Relaxed crystal structures

Ca4Zr4Ge7O24(CO4) (P1), relaxed in r2SCAN:
{"group": "P1", "cell": {"a": 7.796, "b": 7.835, "c": 10.651, "alpha": 74.59, "beta": 75.69, "gamma": 67.85}, "sites": [["Ca", "1a", 0.2505, 0.2495, 0.25], ["Ca", "1a", 0.4632, 0.474, 0.4899], ["Ca", "1a", 0.7139, 0.7028, 0.7477], ["Ca", "1a", -0.0059, 1.0007, 0.0054], ["Zr", "1a", 0.8179, 0.5899, 0.2458], ["Zr", "1a", 0.0617, 0.8919, 0.4848], ["Zr", "1a", 0.3374, 0.118, 0.7374], ["Zr", "1a", 0.579, 0.363, 0.0054], ["C", "1a", 0.7416, 0.1893, 0.2868], ["Ge", "1a", 0.5111, 0.9328, 0.4476], ["Ge", "1a", 0.0042, 0.4602, 0.5357], ["Ge", "1a", 0.7555, 0.1967, 0.718], ["Ge", "1a", 0.2528, 0.7021, 0.7777], ["Ge", "1a", 0.0112, 0.4368, 0.9582], ["Ge", "1a", 0.4902, 0.9431, 0.0312], ["Ge", "1a", 0.2277, 0.6951, 0.2049], ["O", "1a", 0.5641, 0.1399, 0.3522], ["O", "1a", 0.2391, 0.683, 0.3665], ["O", "1a", 0.0112, 0.4353, 0.3783], ["O", "1a", 0.8909, 0.0623, 0.3453], ["O", "1a", 0.6334, 0.7143, 0.4014], ["O", "1a", 0.0011, 0.7478, 0.1758], ["O", "1a", 0.9323, 0.6907, 0.5583], ["O", "1a", 0.8146, 0.405, 0.6491], ["O", "1a", 0.5081, 0.9253, 0.6132], ["O", "1a", 0.2695, 0.7016, 0.6129], ["O", "1a", 0.2196, 0.3221, 0.5856], ["O", "1a", 0.9052, 0.0154, 0.6386], ["O", "1a", 0.2781, 0.0062, 0.4176], ["O", "1a", 0.1923, 0.9272, 0.8099], ["O", "1a", 0.05, 0.6433, 0.8636], ["O", "1a", 0.7557, 0.1619, 0.8862], ["O", "1a", 0.5325, 0.9396, 0.8643], ["O", "1a", 0.4532, 0.5569, 0.8501], ["O", "1a", 0.1487, 0.2373, 0.8923], ["O", "1a", 0.5308, 0.2621, 0.681], ["O", "1a", 0.4417, 0.1645, 0.0639], ["O", "1a", 0.2743, 0.8978, 0.102], ["O", "1a", 0.0185, 0.4085, 0.1233], ["O", "1a", 0.7614, 0.1923, 0.1548], ["O", "1a", 0.6643, 0.7719, 0.1116], ["O", "1a", 0.3789, 0.4909, 0.1492], ["O", "1a", 0.7797, 0.4889, 0.9378], ["O", "1a", 0.6988, 0.3684, 0.3113]]}

Ca4Zr4Ge7O24(CO4) (P1), no spin, relaxed in r2SCAN:
{"group": "P1", "cell": {"a": 7.944, "b": 7.836, "c": 10.678, "alpha": 75.5, "beta": 76.33, "gamma": 66.6}, "sites": [["Ca", "1a", 0.2505, 0.2495, 0.25], ["Ca", "1a", 0.4537, 0.4234, 0.4701], ["Ca", "1a", 0.6998, 0.7008, 0.7415], ["Ca", "1a", -0.0063, 0.0015, -0.007], ["Zr", "1a", 0.8198, 0.6178, 0.242], ["Zr", "1a", 0.0636, 0.8769, 0.4897], ["Zr", "1a", 0.3257, 0.1151, 0.7386], ["Zr", "1a", 0.5736, 0.3709, -0.0027], ["C", "1a", 0.7993, 0.2181, 0.2577], ["Ge", "1a", 0.4816, 0.9518, 0.4478], ["Ge", "1a", -0.0131, 0.4575, 0.5352], ["Ge", "1a", 0.7397, 0.202, 0.7108], ["Ge", "1a", 0.2458, 0.6959, 0.7731], ["Ge", "1a", 0.0016, 0.4421, 0.9568], ["Ge", "1a", 0.4878, 0.9476, 0.0281], ["Ge", "1a", 0.229, 0.7044, 0.1992], ["O", "1a", 0.4954, 0.1691, 0.3726], ["O", "1a", 0.2341, 0.6743, 0.3635], ["O", "1a", 0.0059, 0.4412, 0.3742], ["O", "1a", 0.91, 0.0818, 0.3271], ["O", "1a", 0.6315, 0.7454, 0.386], ["O", "1a", 0.0038, 0.762, 0.1697], ["O", "1a", 0.9208, 0.6896, 0.5571], ["O", "1a", 0.7936, 0.4102, 0.6397], ["O", "1a", 0.4847, 0.9167, 0.6168], ["O", "1a", 0.2604, 0.688, 0.6101], ["O", "1a", 0.1941, 0.3156, 0.5941], ["O", "1a", 0.894, 0.0192, 0.6313], ["O", "1a", 0.2554, -0.0021, 0.4164], ["O", "1a", 0.1858, 0.9228, 0.8057], ["O", "1a", 0.048, 0.6413, 0.8606], ["O", "1a", 0.7488, 0.1666, 0.8774], ["O", "1a", 0.5212, 0.9386, 0.8633], ["O", "1a", 0.4479, 0.5531, 0.8444], ["O", "1a", 0.139, 0.2347, 0.8947], ["O", "1a", 0.5179, 0.2566, 0.6761], ["O", "1a", 0.4465, 0.1694, 0.0608], ["O", "1a", 0.2759, 0.906, 0.1027], ["O", "1a", 0.0153, 0.4207, 0.1191], ["O", "1a", 0.7765, 0.2009, 0.146], ["O", "1a", 0.6711, 0.7789, 0.1003], ["O", "1a", 0.3787, 0.4989, 0.1407], ["O", "1a", 0.7735, 0.4923, 0.9331], ["O", "1a", 0.7151, 0.3824, 0.2952]]}

Ca4Zr4Ge7RuO28 (P1), relaxed in r2SCAN:
{"group": "P1", "cell": {"a": 7.991, "b": 7.859, "c": 10.874, "alpha": 73.97, "beta": 73.41, "gamma": 67.68}, "sites": [["Ca", "1a", 0.2505, 0.2495, 0.25], ["Ca", "1a", 0.4835, 0.4827, 0.4972], ["Ca", "1a", 0.7491, 0.7668, 0.7442], ["Ca", "1a", -0.0012, 1.0144, -0.011], ["Zr", "1a", 0.8681, 0.6859, 0.2498], ["Zr", "1a", 0.1215, 0.9058, 0.5046], ["Zr", "1a", 0.3591, 0.1534, 0.7534], ["Zr", "1a", 0.614, 0.417, -0.0056], ["Ru", "1a", 0.822, 0.2819, 0.2674], ["Ge", "1a", 0.543, 1.0113, 0.4591], ["Ge", "1a", 0.0425, 0.4867, 0.5326], ["Ge", "1a", 0.7787, 0.2298, 0.7105], ["Ge", "1a", 0.3032, 0.7248, 0.7859], ["Ge", "1a", 0.0317, 0.4674, 0.9693], ["Ge", "1a", 0.5504, 0.9966, 0.0337], ["Ge", "1a", 0.2931, 0.7386, 0.2121], ["O", "1a", 0.595, 0.2186, 0.3868], ["O", "1a", 0.2786, 0.7115, 0.3784], ["O", "1a", 0.0623, 0.4892, 0.3679], ["O", "1a", 1.0033, 0.1083, 0.3571], ["O", "1a", 0.7028, 0.8246, 0.3862], ["O", "1a", 0.0774, 0.8038, 0.1718], ["O", "1a", 0.9794, 0.7098, 0.5671], ["O", "1a", 0.8417, 0.4265, 0.6163], ["O", "1a", 0.5342, 0.9661, 0.6268], ["O", "1a", 0.3055, 0.7169, 0.6278], ["O", "1a", 0.2374, 0.3433, 0.6003], ["O", "1a", 0.9186, 0.0218, 0.6551], ["O", "1a", 0.3224, 0.0433, 0.4364], ["O", "1a", 0.2259, 0.9554, 0.8108], ["O", "1a", 0.124, 0.6522, 0.902], ["O", "1a", 0.7827, 0.2144, 0.872], ["O", "1a", 0.5507, 0.9793, 0.878], ["O", "1a", 0.5129, 0.6043, 0.8362], ["O", "1a", 0.1632, 0.2631, 0.9079], ["O", "1a", 0.5518, 0.2945, 0.6894], ["O", "1a", 0.4686, 0.229, 0.057], ["O", "1a", 0.36, 0.9405, 0.1459], ["O", "1a", 0.0103, 0.4348, 0.1406], ["O", "1a", 0.7988, 0.2358, 0.1164], ["O", "1a", 0.757, 0.8628, 0.0887], ["O", "1a", 0.4349, 0.5451, 0.1424], ["O", "1a", 0.8153, 0.5534, 0.9286], ["O", "1a", 0.7034, 0.5129, 0.3145]]}

Ca4HfZr4Ge7O28 (P1), no spin, relaxed in r2SCAN:
{"group": "P1", "cell": {"a": 8.028, "b": 7.882, "c": 10.928, "alpha": 73.7, "beta": 73.24, "gamma": 67.46}, "sites": [["Ca", "1a", 0, 0, 0], ["Ca", "1a", 0.2578, 0.2471, 0.2622], ["Ca", "1a", 0.4833, 0.4853, 0.5135], ["Ca", "1a", 0.7535, 0.7622, 0.7573], ["Zr", "1a", 0.6229, 0.4065, 0.0045], ["Zr", "1a", 0.8682, 0.6819, 0.2665], ["Zr", "1a", 0.1248, 0.8982, 0.5157], ["Zr", "1a", 0.362, 0.1505, 0.7689], ["Hf", "1a", 0.8145, 0.2698, 0.2843], ["Ge", "1a", 0.0479, 0.4795, 0.5455], ["Ge", "1a", 0.3079, 0.7224, 0.7984], ["Ge", "1a", 0.5549, 0.9876, 0.0474], ["Ge", "1a", 0.2999, 0.7278, 0.2244], ["Ge", "1a", 0.5392, 1.0076, 0.4767], ["Ge", "1a", 0.7829, 0.2242, 0.7202], ["Ge", "1a", 0.0355, 0.4669, 0.9821], ["O", "1a", 0.5873, 0.2184, 0.4045], ["O", "1a", 0.8464, 0.4208, 0.6272], ["O", "1a", 0.1254, 0.6534, 0.9132], ["O", "1a", 0.366, 0.93, 0.1579], ["O", "1a", 0.7876, 0.2076, 0.8807], ["O", "1a", 0.0098, 0.4326, 0.1533], ["O", "1a", 0.2822, 0.7037, 0.3907], ["O", "1a", 0.5377, 0.961, 0.6414], ["O", "1a", 0.8107, 0.2262, 0.1186], ["O", "1a", 0.0694, 0.4834, 0.3811], ["O", "1a", 0.3109, 0.7157, 0.6405], ["O", "1a", 0.5554, 0.9746, 0.8912], ["O", "1a", 0.5163, 0.5998, 0.8489], ["O", "1a", 0.7614, 0.854, 0.1019], ["O", "1a", 1.02, 0.098, 0.3659], ["O", "1a", 0.2411, 0.3369, 0.6146], ["O", "1a", 0.4494, 0.5316, 0.1586], ["O", "1a", 0.7165, 0.8418, 0.3943], ["O", "1a", 0.9205, 0.0166, 0.6643], ["O", "1a", 0.1717, 0.2642, 0.9205], ["O", "1a", 0.5562, 0.289, 0.7006], ["O", "1a", 0.8208, 0.5472, 0.9402], ["O", "1a", 0.0869, 0.7903, 0.1821], ["O", "1a", 0.3263, 0.0362, 0.4479], ["O", "1a", 0.7108, 0.5147, 0.3384], ["O", "1a", 0.9848, 0.7019, 0.581], ["O", "1a", 0.2307, 0.9528, 0.8231], ["O", "1a", 0.4768, 0.2193, 0.0717]]}

Ca4FeZr4Ge7O28 (P1), relaxed in r2SCAN:
{"group": "P1", "cell": {"a": 7.942, "b": 7.892, "c": 10.842, "alpha": 74.77, "beta": 73.84, "gamma": 67.35}, "sites": [["Ca", "1a", 0.2505, 0.2495, 0.25], ["Ca", "1a", 0.5146, 0.5181, 0.4932], ["Ca", "1a", 0.7519, 0.7734, 0.7469], ["Ca", "1a", -0.0087, 1.0047, -0.0082], ["Zr", "1a", 0.8688, 0.6633, 0.2477], ["Zr", "1a", 0.1121, 0.9063, 0.5072], ["Zr", "1a", 0.3656, 0.1704, 0.7449], ["Zr", "1a", 0.6154, 0.4265, -0.004], ["Fe", "1a", 0.8065, 0.2318, 0.277], ["Ge", "1a", 0.5354, 0.9723, 0.4615], ["Ge", "1a", 0.053, 0.4862, 0.5289], ["Ge", "1a", 0.7876, 0.2302, 0.7113], ["Ge", "1a", 0.3012, 0.7473, 0.784], ["Ge", "1a", 0.0385, 0.4951, 0.9613], ["Ge", "1a", 0.5426, 1.0031, 0.0358], ["Ge", "1a", 0.2806, 0.7512, 0.2133], ["O", "1a", 0.6095, 0.1496, 0.3528], ["O", "1a", 0.2858, 0.7153, 0.3773], ["O", "1a", 0.068, 0.4896, 0.365], ["O", "1a", 0.9886, 0.1096, 0.3644], ["O", "1a", 0.6668, 0.7601, 0.4058], ["O", "1a", 0.0541, 0.8162, 0.1866], ["O", "1a", 0.9757, 0.7108, 0.5643], ["O", "1a", 0.8586, 0.4169, 0.6137], ["O", "1a", 0.5405, 0.9668, 0.6217], ["O", "1a", 0.3101, 0.731, 0.6259], ["O", "1a", 0.2568, 0.3535, 0.5878], ["O", "1a", 0.9196, 0.0151, 0.663], ["O", "1a", 0.3055, 0.0447, 0.4404], ["O", "1a", 0.2277, 0.9769, 0.8108], ["O", "1a", 0.1029, 0.6972, 0.8882], ["O", "1a", 0.7867, 0.2242, 0.8721], ["O", "1a", 0.5547, 0.9939, 0.8752], ["O", "1a", 0.5086, 0.6132, 0.8377], ["O", "1a", 0.1826, 0.3026, 0.8899], ["O", "1a", 0.5652, 0.3006, 0.6784], ["O", "1a", 0.4783, 0.2311, 0.0631], ["O", "1a", 0.3409, 0.9565, 0.1397], ["O", "1a", 0.0438, 0.4689, 0.1244], ["O", "1a", 0.8137, 0.2509, 0.1115], ["O", "1a", 0.7449, 0.8611, 0.0973], ["O", "1a", 0.4283, 0.5648, 0.1366], ["O", "1a", 0.8156, 0.5618, 0.9302], ["O", "1a", 0.7361, 0.4627, 0.3032]]}

Ca4Zr4Ge7O24(CO4) (P1), relaxed in HSE06:
{"group": "P1", "cell": {"a": 7.805, "b": 7.846, "c": 10.628, "alpha": 74.47, "beta": 75.58, "gamma": 67.84}, "sites": [["Ca", "1a", 0.2505, 0.2495, 0.25], ["Ca", "1a", 0.4647, 0.4747, 0.4914], ["Ca", "1a", 0.7119, 0.7001, 0.7487], ["Ca", "1a", -0.0025, 1.0014, 0.0069], ["Zr", "1a", 0.8211, 0.5881, 0.2469], ["Zr", "1a", 0.0651, 0.8912, 0.486], ["Zr", "1a", 0.3411, 0.1167, 0.7388], ["Zr", "1a", 0.583, 0.3599, 0.0077], ["C", "1a", 0.7431, 0.1876, 0.2902], ["Ge", "1a", 0.514, 0.9324, 0.4478], ["Ge", "1a", 0.0073, 0.4609, 0.5373], ["Ge", "1a", 0.7589, 0.1968, 0.718], ["Ge", "1a", 0.2561, 0.7011, 0.7799], ["Ge", "1a", 0.0134, 0.436, 0.9585], ["Ge", "1a", 0.4938, 0.9404, 0.0331], ["Ge", "1a", 0.2298, 0.6929, 0.2057], ["O", "1a", 0.5708, 0.1384, 0.3542], ["O", "1a", 0.2401, 0.6825, 0.3674], ["O", "1a", 0.0146, 0.4374, 0.3791], ["O", "1a", 0.894, 0.0608, 0.347], ["O", "1a", 0.6374, 0.7153, 0.4012], ["O", "1a", 0.0044, 0.7456, 0.1754], ["O", "1a", 0.9366, 0.69, 0.5615], ["O", "1a", 0.8166, 0.4054, 0.6486], ["O", "1a", 0.5094, 0.9259, 0.6137], ["O", "1a", 0.2725, 0.7026, 0.6143], ["O", "1a", 0.221, 0.3211, 0.5883], ["O", "1a", 0.9116, 0.0188, 0.6373], ["O", "1a", 0.2826, 0.0049, 0.4166], ["O", "1a", 0.1978, 0.9251, 0.8121], ["O", "1a", 0.0548, 0.641, 0.865], ["O", "1a", 0.7587, 0.1622, 0.8866], ["O", "1a", 0.535, 0.9389, 0.8657], ["O", "1a", 0.4558, 0.5543, 0.8523], ["O", "1a", 0.1525, 0.2369, 0.893], ["O", "1a", 0.535, 0.2591, 0.6812], ["O", "1a", 0.4476, 0.1605, 0.0664], ["O", "1a", 0.2784, 0.8946, 0.1032], ["O", "1a", 0.0196, 0.4086, 0.1238], ["O", "1a", 0.7632, 0.1926, 0.1571], ["O", "1a", 0.6665, 0.7677, 0.1135], ["O", "1a", 0.3812, 0.4892, 0.1499], ["O", "1a", 0.7831, 0.4859, 0.9379], ["O", "1a", 0.7028, 0.366, 0.3143]]}

Ca4Zr4Ge7BO28 (P1), relaxed in r2SCAN:
{"group": "P1", "cell": {"a": 7.803, "b": 7.869, "c": 10.717, "alpha": 74.19, "beta": 75, "gamma": 68.16}, "sites": [["Ca", "1a", 0.2505, 0.2495, 0.25], ["Ca", "1a", 0.4836, 0.4873, 0.4936], ["Ca", "1a", 0.7576, 0.7384, 0.7489], ["Ca", "1a", 0.0103, 1.0058, 0.004], ["Zr", "1a", 0.8306, 0.6034, 0.2497], ["Zr", "1a", 0.0845, 0.8965, 0.4854], ["Zr", "1a", 0.354, 0.1275, 0.7381], ["Zr", "1a", 0.5829, 0.3781, -0.0006], ["B", "1a", 0.7661, 0.2011, 0.3013], ["Ge", "1a", 0.5297, 0.9404, 0.4528], ["Ge", "1a", 0.0265, 0.4637, 0.534], ["Ge", "1a", 0.7743, 0.1954, 0.7187], ["Ge", "1a", 0.2629, 0.7134, 0.7779], ["Ge", "1a", 0.021, 0.4459, 0.9575], ["Ge", "1a", 0.5087, 0.9499, 0.0339], ["Ge", "1a", 0.2454, 0.6986, 0.2078], ["O", "1a", 0.5987, 0.134, 0.3514], ["O", "1a", 0.2625, 0.6933, 0.3662], ["O", "1a", 0.0362, 0.451, 0.3739], ["O", "1a", 0.934, 0.0768, 0.3518], ["O", "1a", 0.6494, 0.7257, 0.4042], ["O", "1a", 0.0196, 0.7586, 0.1765], ["O", "1a", 0.9552, 0.6921, 0.5572], ["O", "1a", 0.8396, 0.3976, 0.6426], ["O", "1a", 0.5306, 0.9342, 0.6168], ["O", "1a", 0.2912, 0.7093, 0.6144], ["O", "1a", 0.2403, 0.3282, 0.5856], ["O", "1a", 0.9107, -0.002, 0.6522], ["O", "1a", 0.2972, 0.0173, 0.4252], ["O", "1a", 0.2061, 0.9359, 0.81], ["O", "1a", 0.0557, 0.6538, 0.8584], ["O", "1a", 0.7696, 0.1714, 0.8864], ["O", "1a", 0.5448, 0.953, 0.867], ["O", "1a", 0.4526, 0.5618, 0.8553], ["O", "1a", 0.1605, 0.2472, 0.8929], ["O", "1a", 0.5485, 0.2684, 0.6825], ["O", "1a", 0.4598, 0.1691, 0.0689], ["O", "1a", 0.2941, 0.9014, 0.103], ["O", "1a", 0.0269, 0.4197, 0.1212], ["O", "1a", 0.7778, 0.2046, 0.1548], ["O", "1a", 0.688, 0.7846, 0.1092], ["O", "1a", 0.3912, 0.4941, 0.1518], ["O", "1a", 0.789, 0.4981, 0.9382], ["O", "1a", 0.716, 0.3907, 0.3183]]}

Ca4Zr4Ge7SiO28 (P1), relaxed in r2SCAN:
{"group": "P1", "cell": {"a": 7.845, "b": 7.913, "c": 10.768, "alpha": 74.22, "beta": 74.69, "gamma": 67.8}, "sites": [["Ca", "1a", 0.2505, 0.2495, 0.25], ["Ca", "1a", 0.5027, 0.494, 0.4989], ["Ca", "1a", 0.7715, 0.7507, 0.7507], ["Ca", "1a", 0.0223, 1.0119, 0.0063], ["Zr", "1a", 0.8505, 0.6278, 0.2503], ["Zr", "1a", 0.1093, 0.8936, 0.4935], ["Zr", "1a", 0.3632, 0.1352, 0.7452], ["Zr", "1a", 0.6045, 0.3802, 0.0037], ["Si", "1a", 0.7895, 0.2089, 0.2884], ["Ge", "1a", 0.5377, 0.9461, 0.4643], ["Ge", "1a", 0.0403, 0.4688, 0.5357], ["Ge", "1a", 0.7852, 0.2049, 0.7182], ["Ge", "1a", 0.2804, 0.7176, 0.7842], ["Ge", "1a", 0.0274, 0.4572, 0.9601], ["Ge", "1a", 0.5267, 0.9608, 0.0357], ["Ge", "1a", 0.27, 0.702, 0.2122], ["O", "1a", 0.6165, 0.1332, 0.373], ["O", "1a", 0.285, 0.6971, 0.3708], ["O", "1a", 0.0532, 0.4606, 0.3745], ["O", "1a", 0.9857, 0.0832, 0.341], ["O", "1a", 0.6639, 0.7386, 0.4077], ["O", "1a", 0.0406, 0.7724, 0.1854], ["O", "1a", 0.9727, 0.6972, 0.5589], ["O", "1a", 0.8468, 0.4061, 0.6354], ["O", "1a", 0.5385, 0.9357, 0.6274], ["O", "1a", 0.3081, 0.7176, 0.6188], ["O", "1a", 0.2491, 0.3338, 0.5928], ["O", "1a", 0.9221, 0.0089, 0.6488], ["O", "1a", 0.3099, 0.0266, 0.4315], ["O", "1a", 0.2189, 0.9421, 0.8137], ["O", "1a", 0.0729, 0.6591, 0.8585], ["O", "1a", 0.7854, 0.1809, 0.8836], ["O", "1a", 0.5581, 0.9637, 0.8699], ["O", "1a", 0.4685, 0.5667, 0.8594], ["O", "1a", 0.1688, 0.2548, 0.8992], ["O", "1a", 0.5595, 0.2736, 0.6846], ["O", "1a", 0.4685, 0.1809, 0.0697], ["O", "1a", 0.3193, 0.9022, 0.1074], ["O", "1a", 0.0362, 0.4436, 0.1214], ["O", "1a", 0.8014, 0.2147, 0.1345], ["O", "1a", 0.7139, 0.8069, 0.108], ["O", "1a", 0.4092, 0.4955, 0.1578], ["O", "1a", 0.7989, 0.5182, 0.9339], ["O", "1a", 0.7275, 0.4182, 0.3173]]}

Ca4AlZr4Ge7O28 (P1), relaxed in r2SCAN:
{"group": "P1", "cell": {"a": 7.961, "b": 7.879, "c": 10.819, "alpha": 74.23, "beta": 73.9, "gamma": 68.03}, "sites": [["Ca", "1a", 0.2505, 0.2495, 0.25], ["Ca", "1a", 0.5125, 0.5281, 0.4964], ["Ca", "1a", 0.7601, 0.776, 0.7446], ["Ca", "1a", -0.0025, 0.9984, -0.0081], ["Zr", "1a", 0.8656, 0.6605, 0.2562], ["Zr", "1a", 0.1172, 0.9164, 0.4991], ["Zr", "1a", 0.3745, 0.1727, 0.7459], ["Zr", "1a", 0.6169, 0.4288, -0.007], ["Al", "1a", 0.8084, 0.244, 0.2918], ["Ge", "1a", 0.5426, 0.9869, 0.4607], ["Ge", "1a", 0.061, 0.4911, 0.5304], ["Ge", "1a", 0.7958, 0.2322, 0.7114], ["Ge", "1a", 0.3035, 0.7525, 0.7834], ["Ge", "1a", 0.046, 0.4931, 0.9614], ["Ge", "1a", 0.5518, 0.9983, 0.0372], ["Ge", "1a", 0.287, 0.747, 0.2121], ["O", "1a", 0.616, 0.1703, 0.3604], ["O", "1a", 0.2903, 0.717, 0.3765], ["O", "1a", 0.0736, 0.4884, 0.3677], ["O", "1a", 1.0083, 0.1056, 0.3515], ["O", "1a", 0.6752, 0.7772, 0.4065], ["O", "1a", 0.0665, 0.8037, 0.1812], ["O", "1a", 0.9832, 0.7163, 0.5635], ["O", "1a", 0.8666, 0.4246, 0.6222], ["O", "1a", 0.5452, 0.9719, 0.6239], ["O", "1a", 0.3115, 0.7374, 0.6262], ["O", "1a", 0.2629, 0.3584, 0.5906], ["O", "1a", 0.9266, 0.0221, 0.6587], ["O", "1a", 0.3163, 0.0499, 0.4386], ["O", "1a", 0.2336, 0.9788, 0.8129], ["O", "1a", 0.1068, 0.6984, 0.8913], ["O", "1a", 0.7905, 0.2218, 0.8749], ["O", "1a", 0.5643, 0.9929, 0.8755], ["O", "1a", 0.5084, 0.6148, 0.8394], ["O", "1a", 0.1938, 0.3035, 0.8916], ["O", "1a", 0.5737, 0.3038, 0.6792], ["O", "1a", 0.4927, 0.224, 0.069], ["O", "1a", 0.3487, 0.9532, 0.1369], ["O", "1a", 0.0347, 0.4558, 0.1285], ["O", "1a", 0.8193, 0.2437, 0.1219], ["O", "1a", 0.7526, 0.8572, 0.098], ["O", "1a", 0.438, 0.5619, 0.136], ["O", "1a", 0.8245, 0.5516, 0.9304], ["O", "1a", 0.735, 0.4702, 0.3182]]}

Ca4Zr4TiGe7O28 (P1), relaxed in r2SCAN:
{"group": "P1", "cell": {"a": 7.972, "b": 7.881, "c": 10.862, "alpha": 74.11, "beta": 73.75, "gamma": 67.61}, "sites": [["Ca", "1a", 0.2505, 0.2495, 0.25], ["Ca", "1a", 0.5021, 0.5112, 0.5003], ["Ca", "1a", 0.7498, 0.7618, 0.7481], ["Ca", "1a", -0.0078, 0.9961, -0.0052], ["Zr", "1a", 0.8623, 0.6595, 0.2544], ["Zr", "1a", 0.1135, 0.9028, 0.5037], ["Zr", "1a", 0.3614, 0.1597, 0.7522], ["Zr", "1a", 0.6158, 0.4088, -0.0016], ["Ti", "1a", 0.8035, 0.2389, 0.2797], ["Ge", "1a", 0.5322, 0.9758, 0.4679], ["Ge", "1a", 0.0481, 0.4815, 0.534], ["Ge", "1a", 0.7833, 0.2244, 0.7125], ["Ge", "1a", 0.2977, 0.7357, 0.7881], ["Ge", "1a", 0.0326, 0.4797, 0.9677], ["Ge", "1a", 0.5451, 0.9866, 0.0373], ["Ge", "1a", 0.284, 0.7297, 0.2155], ["O", "1a", 0.6069, 0.1653, 0.3773], ["O", "1a", 0.2833, 0.7048, 0.3798], ["O", "1a", 0.0621, 0.4798, 0.3715], ["O", "1a", 1.0075, 0.0966, 0.3496], ["O", "1a", 0.6712, 0.7732, 0.4059], ["O", "1a", 0.0603, 0.7964, 0.1854], ["O", "1a", 0.9752, 0.7075, 0.5658], ["O", "1a", 0.8496, 0.4198, 0.6222], ["O", "1a", 0.533, 0.958, 0.6302], ["O", "1a", 0.3052, 0.7269, 0.6287], ["O", "1a", 0.2485, 0.3464, 0.5962], ["O", "1a", 0.9183, 0.0176, 0.6552], ["O", "1a", 0.3092, 0.0415, 0.4391], ["O", "1a", 0.2247, 0.9644, 0.8152], ["O", "1a", 0.1025, 0.6797, 0.8937], ["O", "1a", 0.7834, 0.21, 0.8743], ["O", "1a", 0.5562, 0.9811, 0.8764], ["O", "1a", 0.5034, 0.6013, 0.8432], ["O", "1a", 0.1768, 0.2857, 0.8991], ["O", "1a", 0.5599, 0.293, 0.6834], ["O", "1a", 0.4774, 0.2141, 0.0657], ["O", "1a", 0.348, 0.9317, 0.1374], ["O", "1a", 0.0254, 0.4493, 0.1341], ["O", "1a", 0.8134, 0.2311, 0.1131], ["O", "1a", 0.7474, 0.8494, 0.0985], ["O", "1a", 0.4258, 0.534, 0.147], ["O", "1a", 0.8123, 0.5491, 0.933], ["O", "1a", 0.719, 0.4714, 0.3154]]}

Ca4RhZr4Ge7O28 (P1), relaxed in r2SCAN:
{"group": "P1", "cell": {"a": 8.012, "b": 7.855, "c": 10.928, "alpha": 73.34, "beta": 72.94, "gamma": 67.31}, "sites": [["Ca", "1a", 0.2505, 0.2495, 0.25], ["Ca", "1a", 0.4819, 0.4833, 0.4981], ["Ca", "1a", 0.7501, 0.7649, 0.7422], ["Ca", "1a", -0.0019, 1.0076, -0.0134], ["Zr", "1a", 0.8681, 0.6829, 0.2516], ["Zr", "1a", 0.1195, 0.908, 0.5043], ["Zr", "1a", 0.3607, 0.152, 0.7531], ["Zr", "1a", 0.6154, 0.4135, -0.0062], ["Rh", "1a", 0.8185, 0.2798, 0.2627], ["Ge", "1a", 0.5427, 1.0122, 0.4573], ["Ge", "1a", 0.0461, 0.4858, 0.5308], ["Ge", "1a", 0.7797, 0.2287, 0.7096], ["Ge", "1a", 0.3042, 0.7224, 0.7854], ["Ge", "1a", 0.0319, 0.4647, 0.9683], ["Ge", "1a", 0.5483, 0.9956, 0.0331], ["Ge", "1a", 0.2926, 0.7376, 0.2121], ["O", "1a", 0.5915, 0.2222, 0.3789], ["O", "1a", 0.2815, 0.7146, 0.377], ["O", "1a", 0.0735, 0.4908, 0.3656], ["O", "1a", 0.9993, 0.1217, 0.3637], ["O", "1a", 0.705, 0.8271, 0.3847], ["O", "1a", 0.0787, 0.7992, 0.1709], ["O", "1a", 0.9803, 0.7105, 0.5642], ["O", "1a", 0.8466, 0.4251, 0.6174], ["O", "1a", 0.5375, 0.9687, 0.6236], ["O", "1a", 0.3033, 0.7164, 0.6285], ["O", "1a", 0.2403, 0.3425, 0.5995], ["O", "1a", 0.9181, 0.0174, 0.6576], ["O", "1a", 0.3229, 0.0432, 0.4361], ["O", "1a", 0.2276, 0.9541, 0.8087], ["O", "1a", 0.1264, 0.649, 0.9054], ["O", "1a", 0.7818, 0.2112, 0.871], ["O", "1a", 0.5509, 0.9768, 0.8779], ["O", "1a", 0.5147, 0.6025, 0.8342], ["O", "1a", 0.1645, 0.2612, 0.9067], ["O", "1a", 0.553, 0.2942, 0.6886], ["O", "1a", 0.4658, 0.2296, 0.0552], ["O", "1a", 0.3549, 0.943, 0.1442], ["O", "1a", 0.005, 0.4282, 0.1409], ["O", "1a", 0.7977, 0.2257, 0.1115], ["O", "1a", 0.753, 0.8571, 0.0905], ["O", "1a", 0.4424, 0.5455, 0.1427], ["O", "1a", 0.8169, 0.551, 0.9268], ["O", "1a", 0.7294, 0.493, 0.3392]]}
